Relaxed surfaces of MgLa7 (Fm-3m)

Miller indices refer to the conventional cell with roughly a = 10.5 Å. A slab's termination, or an adsorbate's site, needn't be the most stable one. Unless it was free, the lattice is the bulk crystal's, which may come from another functional.

A (111) slab with La12 beyond the crystal's formula (19 La and 1 Mg atoms), relaxed in r2SCAN:
20
Lattice="7.3425 0 0 -3.6712 6.3587 0 0 0 27.6302" pbc="T T F"
La -1.711 3.251 7.744
La 1.711 3.251 7.744
La 0 6.215 7.744
La 0 0 8.205
La 3.671 2.12 10.485
La 0 2.196 10.866
La -1.769 5.261 10.866
La 1.769 5.261 10.866
La 1.836 1.06 13.815
La 5.507 1.06 13.815
Mg 0 4.239 13.815
La 3.671 4.239 13.815
La -1.769 3.218 16.764
La 1.769 3.218 16.764
La 0 6.282 16.764
La 0 0 17.145
La 3.671 2.12 19.425
La 0 2.263 19.886
La -1.711 5.227 19.886
La 1.711 5.227 19.886

A (111) slab with La8 beyond the crystal's formula (36 La and 4 Mg atoms), relaxed in r2SCAN:
40
Lattice="7.3425 0 0 0 12.7175 0 0 0 27.6302" pbc="T T F"
La 3.671 12.694 7.846
La 0 0.037 7.884
La 1.837 3.221 7.883
La 5.505 3.221 7.883
La 0 6.348 7.935
La 1.88 9.502 7.919
La 5.462 9.502 7.919
Mg 3.671 6.353 8.07
La 3.671 2.116 10.703
La 0 2.12 10.802
La 1.799 5.258 10.801
La 5.544 5.258 10.801
La 0 8.459 10.759
La 3.671 8.519 10.809
La 1.844 11.67 10.77
La 5.498 11.67 10.77
La 1.821 1.087 13.792
La 5.521 1.087 13.792
Mg 0 4.239 13.815
La 3.671 4.239 13.815
La 1.821 7.391 13.838
La 5.521 7.391 13.838
La 0 10.598 13.815
Mg 3.671 10.598 13.815
La 1.799 3.221 16.829
La 5.544 3.221 16.829
La 0 6.358 16.829
La 3.671 12.677 16.821
La 0 0.019 16.871
La 3.671 6.363 16.927
La 1.844 9.526 16.86
La 5.498 9.526 16.86
Mg 3.671 2.125 19.56
La 0 2.131 19.695
La 1.837 5.257 19.747
La 5.505 5.257 19.747
La 0 8.441 19.746
La 1.88 11.694 19.712
La 5.462 11.694 19.712
La 3.671 8.502 19.784

A (111) slab with La4 beyond the crystal's formula (18 La and 2 Mg atoms), relaxed in r2SCAN:
20
Lattice="7.3425 0 0 -3.6712 6.3587 0 0 0 27.6302" pbc="T T F"
La 3.671 2.12 7.722
La 0 2.257 7.979
La -1.717 5.23 7.979
La 1.717 5.23 7.979
La 1.907 1.101 10.755
La 5.436 1.101 10.755
La 3.671 4.157 10.755
Mg 0 4.239 10.851
La 0 0 13.815
La 3.671 0 13.815
La -1.836 3.179 13.815
La 1.836 3.179 13.815
Mg 3.671 2.12 16.779
La 0 2.202 16.875
La -1.765 5.258 16.875
La 1.765 5.258 16.875
La 1.954 1.128 19.651
La 5.388 1.128 19.651
La 3.671 4.102 19.651
La 0 4.239 19.909

A (111) slab with La3Mg beyond the crystal's formula (17 La and 3 Mg atoms), relaxed in r2SCAN:
20
Lattice="7.3425 0 0 -3.6712 6.3587 0 0 0 27.6302" pbc="T T F"
La -1.833 3.181 7.921
La 1.833 3.181 7.921
La 0 6.356 7.921
Mg 0 0 7.988
La 0 2.111 10.766
La 3.671 2.12 10.801
La -1.843 5.303 10.766
La 1.843 5.303 10.766
La 1.836 1.06 13.815
La 5.507 1.06 13.815
Mg 0 4.239 13.815
La 3.671 4.239 13.815
La 0 0 16.829
La 3.671 0.009 16.864
La 1.843 3.175 16.864
La 5.499 3.175 16.864
Mg 3.671 2.12 19.642
La 0 2.122 19.709
La -1.833 5.298 19.709
La 1.833 5.298 19.709

A (111) slab with La2Mg2 beyond the crystal's formula (16 La and 4 Mg atoms), relaxed in r2SCAN:
20
Lattice="7.3425 0 0 -3.6712 6.3587 0 0 0 27.6302" pbc="T T F"
La 0 2.214 7.89
La -1.754 5.252 7.89
La 1.754 5.252 7.89
Mg 3.671 2.12 8.019
La 1.832 1.058 10.805
La 5.51 1.058 10.805
Mg 0 4.239 10.77
La 3.671 4.243 10.805
La 0 0 13.815
La 3.671 0 13.815
La -1.836 3.179 13.815
La 1.836 3.179 13.815
La 0 2.116 16.826
La -1.839 5.301 16.826
La 1.839 5.301 16.826
Mg 3.671 2.12 16.86
Mg 0 4.239 19.611
La 1.917 1.107 19.74
La 5.425 1.107 19.74
La 3.671 4.145 19.74

A (111) slab with LaMg3 beyond the crystal's formula (15 La and 5 Mg atoms), relaxed in r2SCAN:
20
Lattice="7.3425 0 0 -3.6712 6.3587 0 0 0 27.6302" pbc="T T F"
Mg 1.845 3.174 7.939
La -1.777 3.364 7.898
La -0.131 6.216 7.898
Mg 7.335 0.005 8.056
La 3.708 2.098 10.684
La 0.011 2.201 10.747
La 1.771 5.249 10.747
La -1.825 5.293 10.936
La 1.836 1.06 13.815
La 5.507 1.06 13.815
Mg 0 4.239 13.815
La 3.671 4.239 13.815
La 1.825 3.186 16.694
La 7.306 0.021 16.946
La -1.771 3.229 16.883
La -0.011 6.278 16.883
Mg 3.679 2.115 19.575
La 0.131 2.262 19.733
La 1.777 5.114 19.733
Mg -1.845 5.304 19.691
